Relaxed structures: Pnma LaAsTe(001) on R-3m YOF(0001)

3 cells of LaAsTe(001) on 8 of YOF(0001), with [100] along [1-210]; the film is strained by +4.5% and −4.1% in the plane and +0.4% along its normal. The learned potential PET-MAD placed the film on the substrate, for up to three pairs of terminations. DFT then relaxed up to 6 Å on each side of the interface, with the rest of the substrate held and the rest of the film rigid, and the same atoms of each slab alone.

The interface (30 As, 48 F, 30 La, 48 O, 30 Te and 48 Y atoms), relaxed in r2SCAN+rVV10:
234
Lattice="7.5721 0 0 0 13.1152 0 0 0 57.6" pbc="T T F"
F 1.896 1.097 6.801
F 5.682 1.097 6.801
F 0.003 4.375 6.801
F 3.789 4.375 6.801
F 1.896 7.654 6.801
F 5.682 7.654 6.801
F 0.003 10.933 6.801
F 3.789 10.933 6.801
Y 0 2.186 7.863
Y 3.786 2.186 7.863
Y 1.893 5.464 7.863
Y 5.679 5.464 7.863
Y 0 8.743 7.863
Y 3.786 8.743 7.863
Y 1.893 12.022 7.863
Y 5.679 12.022 7.863
O 0.001 0 8.434
O 3.788 0 8.434
O 1.894 3.279 8.434
O 5.681 3.279 8.434
O 0.001 6.558 8.434
O 3.788 6.558 8.434
O 1.894 9.836 8.434
O 5.681 9.836 8.434
O 0.001 2.186 10.119
O 3.787 2.186 10.119
O 1.894 5.465 10.119
O 5.68 5.465 10.119
O 0.001 8.744 10.119
O 3.787 8.744 10.119
O 1.894 12.023 10.119
O 5.68 12.023 10.119
Y 3.785 0 10.682
Y 7.571 0 10.682
Y 1.892 3.279 10.682
Y 5.678 3.279 10.682
Y 3.785 6.558 10.682
Y 7.571 6.558 10.682
Y 1.892 9.837 10.682
Y 5.678 9.837 10.682
F 1.893 1.093 11.741
F 5.679 1.093 11.741
F 0 4.372 11.741
F 3.786 4.372 11.741
F 1.893 7.65 11.741
F 5.679 7.65 11.741
F 0 10.929 11.741
F 3.786 10.929 11.741
F 0 0 13.098
F 3.786 0 13.098
F 1.893 3.279 13.098
F 5.679 3.279 13.098
F 0 6.558 13.098
F 3.786 6.558 13.098
F 1.893 9.836 13.098
F 5.679 9.836 13.098
Y 1.893 1.093 14.144
Y 5.679 1.093 14.144
Y 0 4.372 14.144
Y 3.786 4.372 14.144
Y 1.893 7.65 14.144
Y 5.679 7.65 14.144
Y 0 10.929 14.144
Y 3.786 10.929 14.144
O 0 2.186 14.7
O 3.786 2.186 14.7
O 1.893 5.465 14.7
O 5.679 5.465 14.7
O 0 8.743 14.7
O 3.786 8.743 14.7
O 1.893 12.022 14.7
O 5.679 12.022 14.7
O 1.893 1.093 16.417
O 5.679 1.093 16.417
O 0 4.372 16.417
O 3.786 4.372 16.417
O 1.893 7.65 16.417
O 5.679 7.65 16.417
O 0 10.929 16.417
O 3.786 10.929 16.417
Y 0 2.186 16.972
Y 3.786 2.186 16.972
Y 1.893 5.465 16.972
Y 5.679 5.465 16.972
Y 0 8.743 16.972
Y 3.786 8.743 16.972
Y 1.893 12.022 16.972
Y 5.679 12.022 16.972
F 0 0 18.018
F 3.786 0 18.018
F 1.893 3.279 18.018
F 5.679 3.279 18.018
F 0 6.558 18.018
F 3.786 6.558 18.018
F 1.893 9.836 18.018
F 5.679 9.836 18.018
F 3.8 2.189 19.383
F 7.558 2.204 19.376
F 1.862 5.471 19.388
F 5.699 5.471 19.378
F 7.551 8.728 19.395
F 3.808 8.766 19.389
F 1.923 12 19.387
F 5.682 12.004 19.364
Y 1.911 3.279 20.42
Y 5.656 3.259 20.418
Y 3.779 6.557 20.403
Y 1.931 9.882 20.423
Y 0.003 13.096 20.385
Y 3.797 -0.001 20.458
Y 7.556 6.572 20.454
Y 5.701 9.808 20.474
O 1.892 1.097 20.921
O 3.788 4.405 20.949
O 1.896 7.691 20.948
O 5.691 1.052 20.972
O 7.561 4.365 21.026
O 5.646 7.608 21.048
O 7.567 10.911 20.984
O 3.872 10.953 21.057
O 5.553 3.206 22.641
O 1.935 9.93 22.635
O 0.053 13.082 22.616
O 1.99 3.259 22.68
O 3.708 6.53 22.695
O 0.04 6.626 22.737
O 3.741 0.077 22.786
O 5.772 9.731 22.791
Y 5.749 1.042 23.238
Y 1.81 1.099 23.212
Y 7.539 4.327 23.223
Y 3.813 4.409 23.247
Y 1.899 7.739 23.161
Y 5.596 7.57 23.347
Y 0.039 10.928 23.259
Y 3.875 10.935 23.357
F 7.491 2.227 24.073
F 5.761 5.378 24.06
F 5.793 12.056 24.084
F 3.662 8.752 24.2
F 1.763 12.082 24.499
F 1.713 5.112 24.565
F 0.588 8.896 24.648
F 1.969 1.757 25.363
Te 4.701 2.342 26.182
Te 4.271 6.475 26.547
Te 4.404 10.846 26.611
La 2.018 4.21 26.873
La 2.047 8.709 26.871
La 2.184 13.04 26.867
As 6.594 3.747 27.53
As 6.799 12.92 27.697
As 6.734 8.522 27.754
As 0.52 6.622 28.473
As 0.51 1.942 28.551
As 0.557 10.936 28.571
La 5.391 6.45 29.737
La 5.382 2.051 29.847
La 5.386 10.818 29.8
Te 3.035 4.256 29.86
Te 3.049 8.666 29.901
Te 3.057 13.042 29.915
La 1.581 2.082 31.769
Te 6.753 4.273 31.808
La 1.581 6.453 31.769
Te 6.753 8.645 31.808
La 1.581 10.825 31.769
Te 6.753 13.016 31.808
As 4.359 2.182 32.989
As 4.359 6.554 32.989
As 4.359 10.925 32.989
As 3.027 4.193 33.775
As 3.027 8.565 33.775
As 3.027 12.936 33.775
Te 0.623 2.09 34.959
La 5.797 4.282 35.001
Te 0.623 6.462 34.959
La 5.797 8.654 35.001
Te 0.623 10.834 34.959
La 5.797 13.026 35.001
Te 4.411 2.09 37.007
La 2.013 4.282 36.963
Te 4.411 6.462 37.007
La 2.013 8.654 36.963
Te 4.411 10.834 37.007
La 2.013 13.025 36.963
As 6.812 4.196 38.19
As 6.812 8.568 38.19
As 6.812 12.94 38.19
As 0.571 2.172 38.975
As 0.571 6.543 38.975
As 0.571 10.915 38.975
La 5.366 2.084 40.199
Te 2.967 4.273 40.156
La 5.366 6.456 40.199
Te 2.967 8.645 40.156
La 5.366 10.827 40.199
Te 2.967 13.016 40.156
La 1.581 2.082 42.166
Te 6.753 4.273 42.205
La 1.581 6.453 42.166
Te 6.753 8.645 42.205
La 1.581 10.825 42.166
Te 6.753 13.016 42.205
As 4.359 2.182 43.386
As 4.359 6.554 43.386
As 4.359 10.925 43.386
As 3.027 4.193 44.171
As 3.027 8.565 44.171
As 3.027 12.936 44.171
Te 0.623 2.09 45.356
La 5.797 4.282 45.398
Te 0.623 6.462 45.356
La 5.797 8.654 45.398
Te 0.623 10.834 45.356
La 5.797 13.026 45.398
Te 4.287 2.084 47.228
Te 4.287 6.456 47.228
Te 4.287 10.828 47.228
La 1.964 4.272 47.454
La 1.964 8.643 47.454
La 1.964 13.015 47.454
As 6.826 4.265 48.658
As 6.826 8.637 48.658
As 6.826 13.008 48.658
As 0.546 2.128 49.508
As 0.546 6.5 49.508
As 0.546 10.872 49.508
La 5.122 2.078 50.199
La 5.122 6.45 50.199
La 5.122 10.822 50.199
Te 2.982 4.261 50.77
Te 2.982 8.632 50.77
Te 2.982 13.004 50.77

The strained slab of Pnma LaAsTe(001) alone (30 As, 30 La and 30 Te atoms), relaxed in r2SCAN+rVV10:
90
Lattice="7.5721 0 0 0 13.1152 0 0 0 38.4" pbc="T T F"
Te 4.514 2.064 7.085
Te 4.514 6.436 7.085
Te 4.514 10.809 7.085
La 2.322 4.249 7.569
La 2.323 8.621 7.569
La 2.321 12.993 7.569
As 6.88 4.244 8.295
As 6.881 8.615 8.295
As 6.879 12.987 8.295
As 0.65 2.064 9.178
As 0.651 6.436 9.179
As 0.65 10.807 9.179
La 5.467 2.062 10.369
La 5.467 6.434 10.369
La 5.467 10.806 10.369
Te 3.128 4.248 10.551
Te 3.129 8.62 10.551
Te 3.128 12.992 10.551
La 1.633 2.052 12.389
Te 6.805 4.243 12.428
La 1.633 6.424 12.389
Te 6.805 8.615 12.428
La 1.633 10.795 12.389
Te 6.805 12.987 12.428
As 4.41 2.152 13.609
As 4.41 6.524 13.609
As 4.41 10.896 13.609
As 3.078 4.163 14.394
As 3.078 8.535 14.394
As 3.078 12.907 14.394
Te 0.674 2.061 15.579
La 5.849 4.253 15.621
Te 0.674 6.432 15.579
La 5.849 8.625 15.621
Te 0.674 10.804 15.579
La 5.849 12.996 15.621
Te 4.462 2.061 17.627
La 2.064 4.253 17.583
Te 4.462 6.432 17.627
La 2.064 8.624 17.583
Te 4.462 10.804 17.627
La 2.064 12.996 17.583
As 6.863 4.167 18.81
As 6.863 8.539 18.81
As 6.863 12.91 18.81
As 0.623 2.142 19.595
As 0.623 6.514 19.595
As 0.623 10.886 19.595
La 5.418 2.054 20.819
Te 3.018 4.243 20.776
La 5.418 6.426 20.819
Te 3.018 8.615 20.776
La 5.418 10.798 20.819
Te 3.018 12.987 20.776
La 1.633 2.052 22.786
Te 6.805 4.243 22.824
La 1.633 6.424 22.786
Te 6.805 8.615 22.824
La 1.633 10.795 22.786
Te 6.805 12.987 22.824
As 4.41 2.152 24.006
As 4.41 6.524 24.006
As 4.41 10.896 24.006
As 3.078 4.163 24.791
As 3.078 8.535 24.791
As 3.078 12.907 24.791
Te 0.674 2.061 25.976
La 5.849 4.253 26.018
Te 0.674 6.432 25.976
La 5.849 8.625 26.018
Te 0.674 10.804 25.976
La 5.849 12.996 26.018
Te 4.338 2.055 27.848
Te 4.338 6.426 27.848
Te 4.338 10.798 27.848
La 2.015 4.242 28.073
La 2.015 8.614 28.073
La 2.015 12.986 28.073
As 6.878 4.235 29.277
As 6.878 8.607 29.277
As 6.878 12.979 29.277
As 0.598 2.099 30.128
As 0.598 6.47 30.128
As 0.598 10.842 30.128
La 5.173 2.049 30.819
La 5.173 6.42 30.819
La 5.173 10.792 30.819
Te 3.033 4.231 31.39
Te 3.033 8.603 31.39
Te 3.033 12.974 31.39
